Relaxed structures from a DFT study of interstitial C in ScAl7N8 (Cm)

They can include metastable forms and reference structures, such as a clean host or a free molecule. Learned potentials proposed many of the starting structures, and made any amorphous part.

A periodic cell (Al56CN64Sc8, charge +1, atomic moments summing to 0.6 μB), relaxed in r2SCAN:
129
Lattice="-10.0372 -6.3218 -0.0035 10.0372 -6.3218 0.0035 0.0141 -6.3218 10.9645" pbc="T T T"
N -2.969 -9.484 0.009
Al 0.018 -9.483 0.037
N 1.97 -9.483 0.017
Al -5.01 -6.33 0.023
N -3.059 -6.33 0.024
Sc -0.008 -6.318 0.011
Al 5.028 -6.315 0.027
N 6.979 -6.316 0.028
Sc 10.027 -6.328 0.014
Al 0.023 -3.162 0.031
N 1.976 -3.162 0.018
Sc 4.997 -3.161 0.002
Al 2.531 -11.086 0.932
Al -7.493 -7.894 0.947
Al 2.532 -7.881 0.932
Al 7.557 -7.896 0.906
Al -2.48 -4.75 0.9
Al -2.488 -11.047 0.953
N -0.608 -10.972 0.986
N -0.608 -7.994 0.985
Al -2.488 -7.92 0.953
N -5.611 -7.813 0.994
N 4.409 -7.801 0.967
N -5.629 -4.844 0.962
Al 2.545 -4.751 0.951
N 4.427 -4.832 0.997
N -0.601 -4.646 0.995
N -0.601 -1.678 0.995
Al -0.001 -11.056 2.74
N 1.896 -11.074 2.735
Al -10.003 -7.917 2.746
Al 0 -7.912 2.74
N 1.896 -7.893 2.735
Al 5.004 -7.881 2.721
N 6.925 -7.856 2.703
Al -5.032 -4.766 2.716
N -3.112 -4.793 2.695
Al 0.035 -4.729 2.75
Al -4.998 -11.08 2.753
N -3.087 -11.08 2.771
N -8.105 -7.921 2.757
Al -4.999 -7.887 2.753
N -3.087 -7.889 2.771
N 1.933 -4.725 2.76
Al 7.552 -9.487 3.341
N 4.366 -9.484 3.548
N -5.651 -6.318 3.548
N -0.644 -3.163 3.541
Al 2.502 -12.646 3.634
Al -2.515 -9.484 3.647
N -0.625 -9.484 3.556
Al 2.494 -9.484 3.567
Al 2.503 -6.322 3.635
N 4.387 -6.328 3.552
N -0.533 -12.652 3.668
Al -2.441 -12.647 3.658
Al -7.474 -9.484 3.668
N -5.554 -9.483 3.666
Al -2.441 -6.321 3.657
N -0.533 -6.316 3.668
C 6.612 -9.496 5.14
Al 4.573 -9.486 5.436
N -2.925 -12.65 5.504
Al 0.071 -12.613 5.498
N 1.993 -12.643 5.487
Sc 5.021 -12.639 5.485
N -8.014 -9.483 5.485
Al -5 -9.483 5.508
N -3.045 -9.483 5.495
Sc 0.052 -9.482 5.473
N 2.164 -9.484 5.465
Sc 9.96 -9.481 5.521
Al 0.071 -6.353 5.498
N -2.925 -6.315 5.503
N 1.994 -6.324 5.488
Sc 5.021 -6.328 5.485
N 7.567 -9.477 5.955
Al 2.54 -14.245 6.428
Al -7.497 -11.043 6.424
Al -2.459 -11.044 6.426
Al -2.459 -7.921 6.426
N -0.469 -14.058 6.521
N -0.57 -11.132 6.466
Al 2.522 -11.092 6.454
N -5.606 -10.976 6.462
N 4.393 -10.998 6.49
N -5.606 -7.99 6.462
N 4.396 -7.972 6.487
Al 2.524 -7.876 6.454
N -0.57 -7.832 6.467
N -0.47 -4.905 6.519
Al -2.3 -13.985 6.63
Al 7.737 -11.3 6.632
N -3.074 -11.05 8.236
Al 0.023 -11.077 8.242
Al -4.99 -11.048 8.224
Al 5.049 -11.044 8.234
Al -4.99 -7.918 8.224
N -3.074 -7.915 8.236
Al 0.023 -7.888 8.242
N 1.927 -7.888 8.25
Al 5.05 -7.922 8.233
N -3.076 -14.211 8.298
Al 0.091 -14.193 8.281
N 1.976 -14.208 8.258
Al -9.946 -11.094 8.277
N -8.062 -11.08 8.254
N 1.926 -11.079 8.25
N 6.961 -11.076 8.3
N -0.632 -12.637 9.045
N -5.628 -9.483 9.023
N 4.395 -9.483 9.024
N -0.633 -6.327 9.044
N -0.508 -15.804 9.144
Al 2.533 -15.805 9.134
Al -7.444 -12.651 9.146
N -5.534 -12.65 9.139
Al 2.594 -12.637 9.15
N 4.504 -12.638 9.143
Al -2.44 -9.483 9.137
Al 2.507 -9.483 9.127
Al -2.425 -15.805 9.162
Al 7.522 -12.668 9.174
Al -2.515 -12.619 9.171
N -0.526 -9.482 9.151
Sc 5.009 -15.805 10.964
N -7.968 -12.656 10.959
N 2.071 -12.633 10.963
N -2.952 -9.484 10.958

A periodic cell (Al56CN64Sc8, charge +3, atomic moments summing to 0.6 μB), relaxed in r2SCAN:
129
Lattice="-10.0372 -6.3218 -0.0035 10.0372 -6.3218 0.0035 0.0141 -6.3218 10.9645" pbc="T T T"
Al 0.052 -9.483 0.003
N 2.006 -9.483 0.01
N -8.054 -6.35 0.003
Al -4.984 -6.331 0.007
N -2.995 -6.316 0.014
N 1.983 -6.294 0.007
Al 5.053 -6.313 0.011
N 7.042 -6.328 0.017
Sc -0.094 -6.24 0.035
Sc -0.095 -0.082 0.035
Al 2.524 -11.095 0.936
Al -2.452 -11.038 0.946
Al -7.439 -7.874 0.93
Al -2.451 -7.927 0.946
Al 2.525 -7.87 0.936
Al 7.373 -7.932 0.943
Al 2.599 -4.769 0.933
Al -2.664 -4.712 0.94
N -0.552 -11.001 0.967
N -0.552 -7.965 0.966
N -5.579 -7.811 0.979
N 4.424 -7.783 0.98
N -5.613 -4.861 0.976
N 4.458 -4.833 0.982
N -0.637 -4.386 1.128
N -0.637 -1.936 1.128
C -0.936 -3.161 1.83
Al -4.97 -11.077 2.744
N -3.064 -11.074 2.747
Al 0.053 -11.017 2.741
Al -4.97 -7.888 2.744
N -3.064 -7.892 2.747
Al 0.053 -7.948 2.74
Al 5.002 -7.865 2.749
Al -5.035 -4.779 2.745
Al 0.171 -14.078 2.837
N 1.953 -11.051 2.758
N -8.053 -7.908 2.752
N 1.953 -7.915 2.758
N 6.919 -7.869 2.762
Al 0.171 -4.887 2.837
N -3.118 -4.775 2.758
N 1.985 -4.736 2.755
N -0.673 -3.161 3.248
N -0.62 -9.483 3.535
Al -2.505 -9.483 3.641
Al 7.326 -9.483 3.63
N -5.631 -6.337 3.551
N 4.406 -6.307 3.554
Al -2.46 -12.626 3.662
N -0.526 -12.615 3.672
Al 2.55 -12.618 3.664
Al -7.415 -9.483 3.672
N -5.525 -9.483 3.657
Al 2.589 -9.483 3.662
N 4.519 -9.483 3.662
Al -2.46 -6.339 3.663
N -0.526 -6.35 3.671
Al 2.549 -6.348 3.663
N -8.051 -9.483 5.45
Sc 9.949 -9.482 5.4
Sc -5.015 -12.633 5.488
N -2.939 -12.642 5.479
Al 0.053 -12.632 5.535
N 1.989 -12.64 5.494
Al -4.968 -9.483 5.51
N -3.019 -9.483 5.492
Sc 0.002 -9.482 5.479
N 2.076 -9.483 5.478
Al 5.046 -9.482 5.525
N 7.045 -9.483 5.487
Sc -5.015 -6.332 5.488
N -2.939 -6.323 5.479
Al 0.053 -6.333 5.535
N 1.989 -6.325 5.493
Al -2.461 -14.198 6.429
N -0.564 -14.157 6.449
Al 2.536 -14.245 6.42
Al -2.464 -11.074 6.423
Al 7.576 -11.089 6.432
Al -7.502 -11.042 6.416
Al 2.568 -11.048 6.424
Al -2.464 -7.891 6.423
Al 2.568 -7.918 6.424
N -0.563 -4.808 6.448
N -0.58 -11.158 6.471
N -5.618 -10.961 6.455
N 4.451 -10.973 6.47
N -5.618 -8.004 6.455
N 4.451 -7.992 6.47
N -0.58 -7.806 6.471
Al -4.97 -14.236 8.224
N -3.059 -14.235 8.234
Al 0.044 -14.216 8.232
N 1.939 -14.204 8.232
Al -9.993 -11.071 8.229
N -8.099 -11.084 8.228
N -3.082 -11.055 8.229
Al 0.052 -11.094 8.206
N 1.95 -11.07 8.235
Al 5.067 -11.052 8.227
N 6.978 -11.053 8.238
Al -5 -11.047 8.215
Al -5 -7.919 8.215
N -3.082 -7.911 8.229
Al 0.052 -7.871 8.206
N 1.95 -7.896 8.235
N -5.656 -9.483 8.995
N 4.435 -9.483 9.023
Al -2.418 -15.804 9.131
N -0.508 -15.804 9.139
Al 2.502 -15.805 9.098
Al -7.468 -12.645 9.135
N -5.541 -12.646 9.146
Al -2.501 -12.641 9.102
N -0.602 -12.64 9.057
Al 2.569 -12.643 9.138
N 4.496 -12.641 9.15
Al 7.536 -12.647 9.106
Al -2.48 -9.483 9.117
N -0.535 -9.483 9.118
Al 2.575 -9.483 9.074
N -0.602 -6.326 9.057
Al 0.209 -9.483 10.791
Sc -4.979 -15.805 10.949
Sc 4.913 -15.805 10.937
N -3.026 -9.483 10.937
N -2.91 -15.804 10.962
N 2.048 -9.483 10.962

A periodic cell (Al28CN32Sc4, atomic moments summing to 1.2 μB), relaxed in r2SCAN:
65
Lattice="-5.0116 6.3218 5.4805 5.0116 6.3218 -5.4805 -5.0257 6.3218 -5.484" pbc="T T T"
Sc -0.044 12.608 -10.868
Al 0.03 10.825 -8.354
C -0.724 12.421 -7.584
N -0.664 9.398 -7.431
Al -2.676 12.579 -7.369
Al -2.539 9.461 -7.335
Al -2.544 15.792 -7.345
N 1.976 6.293 -5.452
Al -4.986 9.501 -5.46
N -3.031 9.482 -5.476
Sc -0.034 9.504 -5.496
N 2.034 9.472 -5.471
N -3.012 12.63 -5.503
Al -4.984 15.733 -5.51
N -3.036 15.757 -5.481
Al -2.455 7.872 -4.58
N -5.658 17.171 -4.581
N -0.585 7.793 -4.546
Al 2.524 7.901 -4.531
N -5.626 8.035 -4.504
N -5.593 10.969 -4.493
Al -2.485 11.087 -4.548
Al -2.498 14.17 -4.511
N -5.598 14.287 -4.494
N -0.602 11.166 -4.449
Al -0.047 4.7 -2.778
N 1.838 4.67 -2.771
N -3.047 7.937 -2.785
Al -0.026 7.866 -2.777
Al -4.925 8.143 -2.805
N -3.093 4.684 -2.747
N 1.874 7.885 -2.74
Al -4.985 11.105 -2.74
N -3.077 11.056 -2.725
Al 0.009 11.058 -2.683
Al -5.004 14.183 -2.729
N -3.109 14.208 -2.698
N -0.67 6.292 -1.992
N -5.696 9.605 -1.991
Al -2.571 6.315 -1.85
Al -2.458 3.131 -1.808
N -0.559 3.164 -1.774
N -0.543 9.443 -1.842
Al -2.444 9.477 -1.835
Al -7.482 12.617 -1.817
N -5.568 12.637 -1.82
Al -2.501 12.63 -1.816
N -0.617 12.616 -1.849
N -5.193 7.032 -1.324
Sc -5.086 9.345 -0.058
Sc -0.075 6.301 -0.037
N -3.002 9.419 -0.029
N -7.99 12.615 0.005
Al -4.989 12.602 0.011
N -2.956 6.291 0.078
Al -4.86 6.381 0.357
Al -7.477 11.038 0.913
Al -2.517 10.985 0.917
N -5.607 11.085 0.928
Al -2.443 4.685 0.973
Al -2.445 7.915 0.971
N -5.65 7.825 1.185
N -3.107 4.743 2.761
N -3.091 7.861 2.776
Al -4.994 7.891 2.873

A periodic cell (Al28CN32Sc4, atomic moments summing to 1.2 μB), relaxed in r2SCAN:
65
Lattice="-5.0116 6.3218 5.4805 5.0116 6.3218 -5.4805 -5.0257 6.3218 -5.484" pbc="T T T"
Al -0.048 11.016 -8.232
N -0.701 9.449 -7.436
Al 2.339 9.432 -7.368
Al -2.657 9.481 -7.277
Al -2.432 12.637 -7.288
N -0.535 12.593 -7.29
Sc -5.028 6.343 -5.466
N -2.96 6.316 -5.453
N 2.006 6.321 -5.459
Sc -0.098 9.453 -5.484
N 2.03 9.457 -5.504
N -2.981 12.581 -5.477
Al 0.057 6.325 -5.45
Al -4.98 15.767 -5.447
N -3.026 15.776 -5.438
N -2.867 9.456 -5.307
Al -4.792 9.49 -5.082
Al -2.406 7.83 -4.463
N -0.536 7.774 -4.451
Al 2.549 7.919 -4.52
Al -2.41 11.087 -4.466
N -0.54 11.132 -4.452
Al -2.498 14.153 -4.544
N -5.614 14.266 -4.523
N -5.589 17.275 -4.532
N -5.602 7.977 -4.394
N -5.624 10.96 -4.337
N 1.999 4.801 -2.773
Al 0.112 4.907 -2.799
N -3.179 14.156 -2.755
N -3.154 4.725 -2.733
N -3.083 7.883 -2.681
Al 0.048 7.893 -2.697
N 1.952 7.885 -2.694
N -3.081 11.028 -2.675
Al 0.041 11.03 -2.694
Al -5.066 14.199 -2.748
Al -4.986 7.876 -2.643
Al -4.989 11.049 -2.616
N -0.87 2.96 -2.349
N -0.649 6.341 -1.936
N -5.623 9.456 -1.859
N -0.64 12.598 -1.923
Al -2.524 6.28 -1.83
Al -7.509 9.463 -1.805
Al -2.447 9.453 -1.794
N -0.531 9.459 -1.797
Al -7.469 12.618 -1.798
N -5.569 12.642 -1.774
Al -2.524 12.632 -1.829
C 0.046 3.37 -1.471
Al -4.951 6.238 -0.005
Sc -0.03 6.224 0.008
N -3.01 6.273 0.024
N -2.964 9.457 0.023
Sc -5.042 9.447 0.081
N -5.626 7.686 0.891
Al -2.457 7.882 0.937
Al -2.434 11.035 0.918
Al -2.473 4.678 0.97
Al -7.487 11.061 0.965
N -5.598 11.187 0.975
Al -4.988 7.698 2.609
N -3.1 7.838 2.743
N -3.073 4.722 2.796

A periodic cell (Al28CN32Sc4, charge -1, atomic moments summing to 0.5 μB), relaxed in r2SCAN:
65
Lattice="-5.0116 6.3218 5.4805 5.0116 6.3218 -5.4805 -5.0257 6.3218 -5.484" pbc="T T T"
Al -0.02 11.059 -8.234
Al -2.572 15.806 -7.556
N -0.633 9.49 -7.416
Al -2.516 9.489 -7.313
Al -2.458 12.676 -7.325
N -0.555 12.662 -7.321
C -3.484 15.782 -5.88
Al 0.038 6.374 -5.481
Al -5.016 9.492 -5.491
N -3.072 9.491 -5.479
Sc 0.014 9.491 -5.495
N 2.088 9.49 -5.529
Sc -5.002 12.75 -5.474
N -2.917 12.677 -5.479
Sc -5.008 18.879 -5.477
Al -2.498 7.909 -4.565
Al 2.56 7.894 -4.627
N -5.598 7.971 -4.561
N -5.6 11.012 -4.56
Al -2.496 11.072 -4.564
N -0.625 7.842 -4.528
N -0.623 11.137 -4.526
N -5.768 17.317 -4.455
Al -2.32 14.12 -4.422
N -5.78 14.301 -4.45
N 1.91 7.842 -2.864
Al -5.027 7.918 -2.778
N -3.135 7.912 -2.766
Al -0.011 7.911 -2.762
Al -5.029 11.06 -2.777
N -3.136 11.068 -2.767
Al -0.012 11.066 -2.76
Al -5.035 14.243 -2.753
N -3.114 4.783 -2.704
Al 0.054 4.796 -2.677
N 1.929 4.762 -2.67
N -3.116 14.202 -2.71
N -5.688 9.488 -2.022
Al -2.462 3.17 -1.888
N -0.548 3.169 -1.854
N -0.649 6.362 -1.914
Al -2.566 9.49 -1.866
N -0.699 9.489 -1.93
N -0.649 12.619 -1.918
Al -2.536 6.365 -1.836
Al -7.47 12.625 -1.842
N -5.567 12.639 -1.837
Al -2.536 12.617 -1.844
Al -4.98 6.286 -0.002
N -3.064 6.323 -0.029
Sc -5.22 9.494 0.014
N -3.023 9.49 -0.019
Al -0.318 9.483 -0.008
N -7.935 12.623 0.004
N -3.058 12.656 -0.034
N -7.326 9.504 0.415
Al -2.453 4.764 0.858
N -5.453 7.709 1.044
Al -2.613 7.908 0.955
Al -2.606 11.07 0.952
N -5.446 11.277 1.049
Al -7.322 11.197 1.07
N -3.101 4.81 2.626
Al -4.962 7.864 2.799
N -3.087 7.894 2.813

A periodic cell (Al28CN32Sc4, charge -1, atomic moments summing to 0.5 μB), relaxed in r2SCAN:
65
Lattice="-5.0116 6.3218 5.4805 5.0116 6.3218 -5.4805 -5.0257 6.3218 -5.484" pbc="T T T"
Sc -0.058 12.62 -10.844
Al -0.019 10.862 -8.362
C -0.749 12.466 -7.617
N -0.679 9.409 -7.42
Al -2.555 9.506 -7.319
Al -2.64 12.646 -7.338
Al -2.568 15.78 -7.313
N -2.988 6.315 -5.46
Al 0.008 6.296 -5.458
N -3.037 9.518 -5.475
Sc -0.043 9.532 -5.488
N -3.075 12.651 -5.475
Al -4.986 15.741 -5.504
N -3.047 15.773 -5.458
N 1.958 6.311 -5.436
Al -4.986 9.498 -5.443
N 2.026 9.496 -5.448
N -0.59 7.813 -4.556
Al -2.458 7.909 -4.584
N -5.681 17.17 -4.608
Al 2.504 7.918 -4.506
N -5.643 8.042 -4.49
Al -2.504 11.121 -4.53
Al -2.529 14.177 -4.5
N -5.574 14.318 -4.46
N -5.578 10.938 -4.448
N -0.606 11.191 -4.429
N 1.818 4.716 -2.752
Al -0.089 7.869 -2.76
Al -4.933 8.05 -2.756
N -3.018 8.037 -2.831
N -3.128 4.675 -2.75
Al -0.077 4.753 -2.746
N 1.808 7.916 -2.735
Al -4.992 11.06 -2.703
N -3.085 11.085 -2.694
Al 0.001 11.071 -2.663
Al -4.998 14.192 -2.702
N -3.106 14.223 -2.672
N -0.773 6.315 -1.972
N -5.71 9.524 -1.948
Al -2.478 3.165 -1.794
N -0.573 3.182 -1.767
Al -2.787 6.369 -1.79
Al -2.452 9.503 -1.823
N -0.557 9.463 -1.827
Al -7.498 12.634 -1.799
N -5.581 12.624 -1.812
N -0.622 12.638 -1.837
Al -2.507 12.651 -1.792
N -4.699 6.753 -1.402
Sc -0.173 6.301 -0.019
Sc -5.072 9.355 -0.021
N -2.999 9.433 0
N -2.842 6.305 0.24
Al -4.799 6.386 0.356
Al -2.529 11.011 0.939
Al -7.49 11.058 0.943
N -5.616 11.106 0.945
Al -2.421 4.677 1.035
Al -2.418 7.946 1.027
N -5.67 7.811 1.158
N -3.111 4.74 2.809
N -3.109 7.896 2.81
Al -5.017 7.909 2.867

A periodic cell (Al28CN32Sc4, charge +4), relaxed in HSE06:
65
Lattice="-5.0116 6.3218 5.4805 5.0116 6.3218 -5.4805 -5.0257 6.3218 -5.484" pbc="T T T"
Al 0.197 11.266 -8.087
N -0.623 9.482 -7.764
Al -2.769 9.483 -7.32
Al -2.482 12.675 -7.294
N -0.538 12.698 -7.274
Al -4.77 15.802 -5.724
Sc -0.079 9.482 -5.565
N 2.034 6.308 -5.467
N -2.99 9.483 -5.475
N 1.991 9.483 -5.512
N -3.028 12.677 -5.469
N -2.932 15.803 -5.491
Al 0.049 6.321 -5.438
Al -4.977 9.482 -5.439
Al 2.549 7.936 -4.555
N -0.579 11.129 -4.552
N -0.578 7.836 -4.549
Al -2.482 7.865 -4.549
N -5.586 7.959 -4.528
N -5.588 11.005 -4.53
Al -2.482 11.101 -4.548
Al -2.405 14.183 -4.534
N -5.598 14.619 -4.329
N -5.594 16.986 -4.33
C -5.681 15.803 -3.65
Al -4.959 7.95 -2.758
Al 0.059 7.885 -2.793
N 1.954 7.895 -2.751
Al -4.961 11.015 -2.76
Al 0.056 11.081 -2.794
N -3.003 4.748 -2.708
Al 0.012 4.788 -2.689
N 1.93 4.771 -2.709
N -3.057 7.914 -2.738
N -3.061 11.049 -2.738
N -3.006 14.215 -2.707
Al -4.817 14.016 -2.607
N -5.612 9.482 -1.974
N -0.572 6.368 -1.885
Al -7.466 9.482 -1.926
N -0.518 9.482 -1.882
N -0.575 12.596 -1.882
Al -2.375 3.159 -1.801
N -0.469 3.159 -1.807
Al -2.442 6.374 -1.837
Al -2.45 9.482 -1.843
Al -7.498 12.611 -1.812
N -5.555 12.586 -1.793
Al -2.444 12.589 -1.838
Al -4.962 6.326 0.045
N -2.977 6.335 0.014
Sc -5.088 9.479 -0.026
N -2.997 9.483 -0.009
N -8.038 12.607 0.016
Sc -0.064 6.392 0.05
Sc -0.065 12.571 0.051
Al -2.464 4.708 0.928
Al -2.71 11.042 0.949
Al -7.413 11.099 0.946
N -5.542 7.8 1.009
Al -2.712 7.923 0.951
N -5.536 11.166 1.009
N -3.061 4.747 2.731
Al -5.002 7.852 2.79
N -3.083 7.873 2.774

A periodic cell (Al28CN32Sc4, charge +3, net moment 1 μB), relaxed in HSE06:
65
Lattice="-5.0116 6.3218 5.4805 5.0116 6.3218 -5.4805 -5.0257 6.3218 -5.484" pbc="T T T"
Al 0.184 11.217 -8.114
N -0.643 9.482 -7.714
Al -2.679 9.482 -7.337
Al -2.474 12.669 -7.296
N -0.527 12.68 -7.285
Al -4.791 15.804 -5.663
Sc -0.071 9.482 -5.577
N 2.033 6.302 -5.463
N -2.99 9.482 -5.482
N 2.004 9.482 -5.511
N -3.019 12.673 -5.471
N -2.94 15.804 -5.489
Al 0.061 6.318 -5.44
Al -4.965 9.482 -5.449
Al -2.477 7.868 -4.552
Al 2.552 7.931 -4.554
Al -2.478 11.096 -4.552
N -0.573 7.837 -4.547
N -5.583 7.958 -4.53
N -5.583 11.005 -4.531
N -0.573 11.126 -4.548
Al -2.409 14.187 -4.536
N -5.619 14.581 -4.348
N -5.619 17.026 -4.348
C -5.914 15.804 -3.648
Al -4.962 7.943 -2.758
Al 0.057 7.887 -2.784
Al -4.962 11.02 -2.758
Al 0.056 11.076 -2.784
N -3.006 4.747 -2.71
Al 0.018 4.786 -2.697
N 1.924 4.776 -2.703
N -3.058 7.916 -2.741
N 1.955 7.895 -2.748
N -3.058 11.048 -2.741
N -3.006 14.216 -2.71
Al -4.828 14.068 -2.634
N -5.613 9.482 -1.969
N -0.577 6.366 -1.884
Al -7.473 9.482 -1.915
N -0.509 9.482 -1.86
N -0.577 12.598 -1.884
Al -2.377 3.16 -1.809
N -0.478 3.16 -1.81
Al -2.451 6.37 -1.835
Al -2.446 9.482 -1.839
Al -7.486 12.616 -1.815
N -5.539 12.606 -1.804
Al -2.451 12.594 -1.835
Al -4.95 6.324 0.041
N -2.978 6.339 0.018
Sc -5.076 9.482 -0.02
N -3.003 9.482 -0.023
N -8.031 12.612 0.01
Sc -0.064 6.408 0.057
Sc -0.064 12.556 0.057
Al -2.46 4.711 0.926
Al -7.42 11.099 0.945
N -5.551 7.795 1.004
Al -2.629 7.939 0.958
Al -2.628 11.025 0.959
N -5.55 11.168 1.004
N -3.057 4.747 2.732
Al -4.993 7.856 2.784
N -3.087 7.866 2.777

A periodic cell (Al28CN32Sc4, charge +2), relaxed in HSE06:
65
Lattice="-5.0116 6.3218 5.4805 5.0116 6.3218 -5.4805 -5.0257 6.3218 -5.484" pbc="T T T"
Al 0.182 11.18 -8.134
N -0.621 9.482 -7.687
Al -2.617 9.482 -7.404
Al -2.47 12.67 -7.292
N -0.513 12.669 -7.291
Sc -0.085 9.483 -5.582
Al -4.794 15.804 -5.616
Al -4.951 9.482 -5.465
N -2.981 9.482 -5.508
N 1.998 9.482 -5.502
N -3.024 12.676 -5.471
N -2.93 15.804 -5.486
Al 0.08 6.307 -5.435
Al -2.474 7.869 -4.569
Al 2.553 7.924 -4.555
Al -2.475 11.095 -4.569
N -0.566 7.831 -4.547
N -5.58 7.962 -4.536
N -5.58 11.001 -4.535
N -0.567 11.133 -4.545
Al -2.414 14.184 -4.531
N -5.6 14.564 -4.358
N -5.601 17.044 -4.358
C -6.121 15.802 -3.647
Al -4.959 7.94 -2.763
N -3.055 7.916 -2.756
Al 0.057 7.889 -2.778
Al -4.959 11.024 -2.763
N -3.055 11.048 -2.756
Al 0.057 11.074 -2.778
N -2.999 4.751 -2.702
Al 0.016 4.79 -2.694
N 1.903 4.806 -2.684
N 1.958 7.898 -2.746
Al -4.828 14.106 -2.653
N -2.997 14.213 -2.701
N -5.615 9.482 -1.975
N -0.585 6.371 -1.884
Al -7.475 9.482 -1.909
Al -2.445 9.482 -1.852
N -0.584 12.592 -1.884
Al -2.383 3.161 -1.8
N -0.491 3.16 -1.814
Al -2.457 6.376 -1.826
N -0.499 9.481 -1.844
Al -7.48 12.615 -1.812
N -5.523 12.617 -1.81
Al -2.456 12.587 -1.826
N -3.034 9.482 -0.073
Al -4.932 6.335 0.045
N -2.969 6.361 0.032
Sc -5.082 9.482 -0.02
N -8.035 12.609 0.009
N -2.968 12.603 0.032
Sc -0.08 6.418 0.06
Sc -0.078 12.546 0.061
Al -2.459 4.718 0.925
Al -7.426 11.102 0.95
N -5.561 7.796 1.007
Al -2.574 8.004 0.992
Al -2.574 10.959 0.992
N -5.562 11.168 1.007
N -3.053 4.744 2.735
N -3.108 7.836 2.796
Al -4.994 7.851 2.786

A periodic cell (Al28CN32Sc4, charge +1, net moment 1 μB), relaxed in HSE06:
65
Lattice="-5.0116 6.3218 5.4805 5.0116 6.3218 -5.4805 -5.0257 6.3218 -5.484" pbc="T T T"
Al -0.01 11.053 -8.237
N -0.631 9.49 -7.429
Al -2.515 9.49 -7.328
Al -2.451 12.663 -7.323
N -0.55 12.657 -7.324
C -3.441 15.796 -5.846
Al 0.036 6.362 -5.489
Al -5.023 9.49 -5.48
N -3.074 9.491 -5.492
Sc -0.017 9.491 -5.504
N 2.05 9.49 -5.503
N -2.955 12.677 -5.484
Al -2.501 7.922 -4.572
Al 2.538 7.9 -4.611
Al -2.5 11.06 -4.572
N -0.627 7.828 -4.54
N -5.622 7.986 -4.534
N -5.623 10.993 -4.534
N -0.626 11.154 -4.539
N -5.703 14.297 -4.494
N -5.7 17.323 -4.496
Al -2.312 13.994 -4.356
Al -5.018 7.911 -2.771
N -3.128 7.907 -2.768
Al -0.031 7.892 -2.779
N 1.898 7.86 -2.814
Al -5.019 11.068 -2.77
N -3.129 11.073 -2.769
Al -0.03 11.087 -2.778
Al -5.022 14.248 -2.756
N -3.101 4.772 -2.691
Al 0.054 4.781 -2.692
N 1.935 4.766 -2.692
N -3.101 14.21 -2.694
Al -7.51 9.485 -2.178
N -5.664 9.489 -1.97
N -0.649 6.346 -1.928
Al -2.552 9.491 -1.908
N -0.672 9.49 -1.934
N -0.649 12.635 -1.93
Al -2.455 3.169 -1.842
N -0.543 3.169 -1.848
Al -2.536 6.366 -1.82
Al -7.463 12.637 -1.84
N -5.561 12.644 -1.842
Al -2.536 12.614 -1.823
Al -4.978 6.297 -0.009
N -3.058 6.33 -0.008
Sc -0.009 6.357 -0.003
Sc -5.101 9.492 0.006
N -2.959 9.489 -0.026
Al -0.464 9.487 -0.049
N -7.967 12.628 -0.003
N -3.056 12.649 -0.011
Sc -0.009 12.622 -0.004
N -7.492 9.499 0.439
Al -2.474 4.757 0.872
N -5.49 7.763 1.012
Al -2.562 7.893 0.962
Al -2.56 11.086 0.96
N -5.488 11.221 1.014
Al -7.322 11.312 1.127
N -3.114 4.792 2.672
Al -4.959 7.879 2.788
N -3.078 7.891 2.79

A periodic cell (Al28CN32Sc4, net moment 2 μB), relaxed in HSE06:
65
Lattice="-5.0116 6.3218 5.4805 5.0116 6.3218 -5.4805 -5.0257 6.3218 -5.484" pbc="T T T"
Al -0.015 11.054 -8.239
Al -2.543 15.806 -7.608
N -0.628 9.491 -7.419
Al -2.513 9.49 -7.321
Al -2.454 12.672 -7.321
N -0.551 12.66 -7.325
C -3.463 15.77 -5.851
Al 0.035 6.37 -5.483
Al -5.02 9.492 -5.484
N -3.072 9.489 -5.485
Sc -0.001 9.49 -5.498
N 2.064 9.491 -5.52
Sc -5.012 12.724 -5.484
N -2.936 12.668 -5.479
Sc -5.019 18.904 -5.486
Al -2.496 7.914 -4.566
Al 2.553 7.9 -4.624
N -5.604 7.972 -4.553
N -5.605 11.012 -4.553
Al -2.494 11.065 -4.567
N -0.62 7.84 -4.53
N -0.618 11.14 -4.529
N -5.739 14.309 -4.479
N -5.729 17.31 -4.485
Al -2.319 14.06 -4.396
Al -5.028 7.918 -2.776
N -3.137 7.91 -2.766
Al -0.019 7.901 -2.767
N 1.907 7.854 -2.846
Al -5.029 11.062 -2.777
N -3.137 11.07 -2.768
Al -0.019 11.077 -2.766
Al -5.03 14.248 -2.757
N -3.105 4.78 -2.691
Al 0.054 4.792 -2.687
N 1.934 4.766 -2.681
N -3.108 14.204 -2.699
N -5.683 9.49 -1.977
Al -2.455 3.169 -1.863
N -0.541 3.169 -1.855
N -0.644 6.356 -1.916
Al -2.566 9.491 -1.889
N -0.695 9.489 -1.941
N -0.645 12.625 -1.921
Al -2.533 6.367 -1.828
Al -7.466 12.63 -1.838
N -5.562 12.641 -1.842
Al -2.533 12.616 -1.835
Al -0.369 9.485 -0.057
Al -4.982 6.289 -0.004
N -3.062 6.33 -0.016
Sc -5.154 9.494 0.016
N -3.014 9.49 -0.026
N -7.955 12.632 0.001
N -3.057 12.65 -0.021
N -7.455 9.506 0.482
Al -2.459 4.759 0.861
N -5.47 7.742 1.021
Al -2.584 7.907 0.958
Al -2.578 11.072 0.956
N -5.465 11.244 1.026
Al -7.325 11.259 1.096
N -3.104 4.799 2.645
Al -4.962 7.868 2.791
N -3.083 7.891 2.801
